Relaxed structures: P63/mmc Ru2B3(10-10) on Pm-3m HoHg(110)

3 cells of Ru2B3(10-10) on 6 of HoHg(110), with [1-210] along [1-12]; the film is strained by +2.8% and −0.6% in the plane and −0.8% along its normal. The learned potential PET-MAD placed the film on the substrate, for up to three pairs of terminations. DFT then relaxed up to 6 Å on each side of the interface, with the rest of the substrate held and the rest of the film rigid, and the same atoms of each slab alone.

The interface (90 B, 30 Hg, 30 Ho and 60 Ru atoms), relaxed in r2SCAN+rVV10:
210
Lattice="7.32 5.176 0 -7.32 10.352 0 0 0 38.4" pbc="T T F"
Hg 1.825 2.58 7.529
Ho -0.002 5.166 7.545
Ho 3.658 5.166 7.545
Hg -1.835 7.756 7.529
Hg 1.825 7.756 7.529
Hg 5.485 7.756 7.529
Ho -3.662 10.342 7.545
Ho -0.002 10.342 7.545
Ho 3.658 10.342 7.545
Hg -1.835 12.932 7.529
Hg 1.825 12.932 7.529
Ho -0.002 15.518 7.545
Ho 0.003 2.581 10.182
Hg -1.832 5.172 10.155
Hg 1.828 5.172 10.155
Hg 5.488 5.172 10.155
Ho -3.657 7.757 10.182
Ho 0.003 7.757 10.182
Ho 3.663 7.757 10.182
Hg -5.492 10.348 10.155
Hg -1.832 10.348 10.155
Hg 1.828 10.348 10.155
Ho -3.657 12.933 10.182
Ho 0.003 12.933 10.182
Ho 0 0 12.813
Hg -1.83 2.588 12.813
Hg 1.83 2.588 12.813
Ho -3.66 5.176 12.813
Ho 0 5.176 12.813
Ho 3.66 5.176 12.813
Hg -5.49 7.764 12.813
Hg -1.83 7.764 12.813
Hg 1.83 7.764 12.813
Ho -3.66 10.352 12.813
Ho 0 10.352 12.813
Hg -1.83 12.94 12.813
Hg -1.833 5.164 15.339
Hg -1.834 10.371 15.342
Hg 1.826 10.354 15.301
Hg 1.83 5.183 15.371
Hg 5.487 5.18 15.381
Ho -0.015 7.744 15.392
Ho -3.653 7.789 15.391
Ho 3.725 7.777 15.391
Hg -5.499 10.348 15.378
Ho -0.074 12.932 15.39
Ho 0.04 2.583 15.49
Ho 3.614 2.598 15.491
Hg 1.966 7.698 17.791
Hg 1.687 13.012 17.785
Hg 5.448 7.807 17.938
Hg -1.793 12.906 17.941
Ho -3.808 5.425 17.97
Hg -1.844 7.773 18.011
Ho 0.136 10.105 17.975
Hg 1.818 2.599 18.125
Ho -0.047 5.25 18.052
Ho -3.634 10.298 18.052
Ho 3.703 5.12 18.162
Ho 7.266 5.243 18.166
B 5.478 5.189 19.992
B 0.551 1.779 20.088
B 3.076 3.429 20.088
B 1.496 5.749 20.123
Ru 0.199 7.489 20.142
Ru -3.89 8.07 20.142
B -5.186 9.81 20.122
B -1.027 3.993 20.213
Ru -2.218 5.746 20.194
B 3.852 7.434 20.212
Ru 2.627 9.181 20.195
Ru -1.475 9.813 20.192
B -2.667 11.565 20.215
Ru 0.998 11.555 20.194
B -0.226 13.302 20.217
Ru 1.032 3.745 20.881
B -0.194 5.512 20.88
B 2.195 7.199 20.927
Ru 5.885 7.168 20.911
B -1.846 7.78 20.922
B -5.888 8.361 20.926
B 4.637 8.936 20.916
B 0.605 9.522 20.877
B -3.499 10.047 20.881
B 3.021 11.213 20.877
Ru -4.726 11.814 20.881
B -1.011 11.798 20.919
Ru -2.258 13.566 20.913
Ru 3.465 5.452 20.985
Ru 0.164 15.283 20.987
B 1.813 2.603 22.613
B 0.223 4.867 22.586
Ru -1.023 6.646 22.631
B 2.646 6.599 22.633
Ru -5.078 7.2 22.636
B 5.092 8.312 22.613
Ru 1.384 8.358 22.637
Ru -2.67 8.913 22.631
Ru 3.841 10.084 22.626
B -3.918 10.692 22.587
Ru -0.215 10.65 22.626
B -1.467 12.422 22.615
B 0.98 14.135 22.634
B 4.264 4.314 22.653
B 6.682 6.069 22.653
Ru -0.206 2.882 23.431
Ru 2.227 4.599 23.444
B -1.457 4.653 23.418
B 0.976 6.371 23.428
B -3.058 6.909 23.422
B 3.409 8.102 23.427
B -0.636 8.65 23.422
B -4.67 9.187 23.428
B 1.813 10.367 23.415
B -2.237 10.905 23.418
Ru -5.92 10.959 23.446
B 0.216 12.633 23.427
Ru -3.489 12.677 23.433
Ru 4.669 6.33 23.451
Ru -1.044 14.404 23.453
B 0.594 1.742 25.102
B 3.034 3.467 25.102
B -1.013 4.014 25.105
B 5.474 5.192 25.102
B 1.427 5.739 25.105
Ru -2.262 5.773 25.102
Ru 0.178 7.498 25.102
B 3.867 7.465 25.105
Ru -3.872 8.061 25.1
Ru 2.618 9.223 25.102
B -5.123 9.816 25.108
Ru -1.432 9.786 25.1
B -2.683 11.541 25.108
Ru 1.008 11.512 25.1
B -0.243 13.267 25.108
Ru 1.007 3.747 25.928
B -0.244 5.502 25.924
Ru 3.447 5.472 25.928
B 2.196 7.227 25.924
Ru 5.887 7.198 25.928
B -1.846 7.78 25.93
B 4.636 8.953 25.924
B 0.594 9.505 25.93
B -3.451 10.054 25.923
B 3.034 11.23 25.93
Ru -4.702 11.812 25.931
B -1.011 11.779 25.923
Ru -2.262 13.537 25.931
B 1.429 13.504 25.923
Ru 0.178 15.263 25.931
B 1.815 2.605 27.596
B 4.255 4.33 27.596
B 0.208 4.874 27.605
B 6.695 6.056 27.596
Ru -1.043 6.64 27.575
B 2.648 6.599 27.605
B 5.088 8.324 27.605
Ru 1.397 8.365 27.575
Ru -2.65 8.917 27.574
Ru 3.837 10.09 27.575
Ru -0.21 10.642 27.574
B -3.901 10.686 27.609
B -1.461 12.411 27.609
Ru 2.23 12.368 27.574
B 0.979 14.136 27.609
Ru -0.212 2.881 28.408
B -1.462 4.645 28.416
Ru 2.228 4.606 28.408
Ru 4.668 6.331 28.408
B 0.978 6.371 28.416
B -3.065 6.916 28.39
B 3.418 8.096 28.416
B -0.625 8.641 28.39
B -4.671 9.188 28.416
B 1.815 10.367 28.39
B -2.231 10.914 28.416
Ru -5.92 10.953 28.41
B 0.209 12.639 28.416
Ru -3.48 12.679 28.41
Ru -1.04 14.404 28.41
Ru -2.268 5.789 30.089
Ru 0.172 7.515 30.089
Ru -3.862 8.045 30.089
Ru 2.612 9.24 30.089
Ru -1.422 9.77 30.089
Ru 1.018 11.496 30.089
B 0.597 1.742 30.233
B 3.037 3.468 30.233
B -1.029 4.035 30.176
B 5.477 5.193 30.233
B 1.411 5.76 30.176
B 3.851 7.486 30.176
B -5.099 9.798 30.181
B -2.659 11.524 30.181
B -0.219 13.249 30.181
Ru 0.995 3.763 30.767
B -0.219 5.48 30.773
Ru 3.435 5.488 30.767
B -4.283 6.056 30.752
B 2.221 7.205 30.773
Ru 5.875 7.214 30.767
B -1.843 7.781 30.752
B -5.907 8.354 30.779
B 4.661 8.931 30.773
B 0.597 9.507 30.752
B -3.467 10.08 30.779
Ru -4.683 11.795 30.768
B -1.027 11.805 30.779
Ru -2.243 13.52 30.768
Ru 0.197 15.245 30.768

The strained slab of P63/mmc Ru2B3(10-10) alone (90 B and 60 Ru atoms), relaxed in r2SCAN+rVV10:
150
Lattice="7.32 5.176 0 -7.32 10.352 0 0 0 24" pbc="T T F"
B -1.033 4.032 6.735
B 1.407 5.757 6.735
B 3.847 7.482 6.735
B -5.112 9.802 6.735
B -2.672 11.527 6.735
B -0.232 13.252 6.735
B 0.588 1.741 6.78
B 3.028 3.466 6.78
B 5.468 5.191 6.78
Ru -2.251 5.754 6.751
Ru 0.189 7.48 6.751
Ru -3.894 8.079 6.751
Ru 2.629 9.205 6.751
Ru -1.454 9.804 6.751
Ru 0.986 11.53 6.751
B -0.228 5.481 7.342
B 2.212 7.206 7.342
B -1.853 7.779 7.341
B 4.652 8.932 7.342
B 0.587 9.505 7.341
B -3.477 10.077 7.342
B 3.027 11.23 7.341
B -1.037 11.803 7.342
B 1.403 13.528 7.342
Ru 1.016 3.722 7.438
Ru 3.456 5.447 7.438
Ru 5.896 7.173 7.438
Ru -4.721 11.836 7.439
Ru -2.281 13.562 7.439
Ru 0.159 15.287 7.439
B 1.807 2.603 9.144
B 4.247 4.328 9.144
B 0.201 4.874 9.1
B 6.687 6.054 9.144
Ru -1.044 6.634 9.119
B 2.641 6.599 9.1
B 5.081 8.324 9.1
Ru 1.396 8.36 9.119
Ru -2.662 8.924 9.119
Ru 3.836 10.085 9.119
Ru -0.222 10.65 9.119
B -3.907 10.685 9.101
B -1.467 12.41 9.101
Ru 2.218 12.375 9.119
B 0.973 14.135 9.101
Ru -0.218 2.88 9.931
B -1.469 4.648 9.91
Ru 2.222 4.605 9.931
Ru 4.662 6.33 9.931
B 0.971 6.373 9.91
B -3.073 6.916 9.903
B 3.411 8.098 9.91
B -0.633 8.642 9.903
B -4.677 9.185 9.911
B 1.807 10.367 9.903
B -2.237 10.911 9.911
Ru -5.928 10.953 9.932
B 0.203 12.636 9.911
Ru -3.488 12.678 9.932
Ru -1.048 14.404 9.932
B 0.588 1.741 11.587
B 3.028 3.467 11.587
B -1.019 4.014 11.59
B 5.468 5.192 11.587
B 1.421 5.739 11.59
Ru -2.268 5.772 11.587
Ru 0.172 7.498 11.587
B 3.861 7.464 11.59
Ru -3.878 8.061 11.585
Ru 2.612 9.223 11.587
B -5.129 9.816 11.593
Ru -1.438 9.786 11.585
B -2.689 11.541 11.593
Ru 1.002 11.511 11.585
B -0.249 13.266 11.593
Ru 1.001 3.747 12.413
B -0.25 5.501 12.409
Ru 3.441 5.472 12.413
B 2.19 7.227 12.409
Ru 5.881 7.197 12.413
B -1.852 7.779 12.415
B 4.63 8.952 12.409
B 0.588 9.505 12.415
B -3.458 10.053 12.408
B 3.028 11.23 12.415
Ru -4.708 11.812 12.416
B -1.018 11.779 12.408
Ru -2.268 13.537 12.416
B 1.422 13.504 12.408
Ru 0.172 15.262 12.416
B 1.809 2.605 14.081
B 4.249 4.33 14.081
B 0.202 4.873 14.09
B 6.689 6.055 14.081
Ru -1.049 6.639 14.06
B 2.642 6.599 14.09
B 5.082 8.324 14.09
Ru 1.391 8.365 14.06
Ru -2.656 8.917 14.059
Ru 3.831 10.09 14.06
Ru -0.216 10.642 14.059
B -3.907 10.685 14.094
B -1.467 12.411 14.094
Ru 2.224 12.367 14.059
B 0.973 14.136 14.094
Ru -0.218 2.88 14.893
B -1.468 4.645 14.901
Ru 2.222 4.606 14.893
Ru 4.662 6.331 14.893
B 0.972 6.37 14.901
B -3.072 6.916 14.875
B 3.412 8.096 14.901
B -0.632 8.641 14.875
B -4.677 9.188 14.901
B 1.808 10.366 14.875
B -2.237 10.913 14.901
Ru -5.927 10.953 14.895
B 0.203 12.639 14.901
Ru -3.487 12.678 14.895
Ru -1.047 14.404 14.895
Ru -2.274 5.789 16.574
Ru 0.166 7.514 16.574
Ru -3.868 8.045 16.574
Ru 2.606 9.24 16.574
Ru -1.428 9.77 16.574
Ru 1.012 11.495 16.574
B 0.591 1.742 16.717
B 3.031 3.467 16.717
B -1.035 4.035 16.661
B 5.471 5.193 16.717
B 1.405 5.76 16.661
B 3.845 7.485 16.661
B -5.105 9.798 16.666
B -2.665 11.524 16.666
B -0.225 13.249 16.666
B -1.849 7.781 17.237
B 0.591 9.506 17.237
B 3.031 11.232 17.237
Ru 0.989 3.763 17.252
B -0.226 5.48 17.258
Ru 3.429 5.488 17.252
B 2.214 7.205 17.258
Ru 5.869 7.213 17.252
B 4.654 8.93 17.258
B -3.473 10.079 17.264
Ru -4.689 11.794 17.253
B -1.033 11.805 17.264
Ru -2.249 13.52 17.253
B 1.407 13.53 17.264
Ru 0.191 15.245 17.253
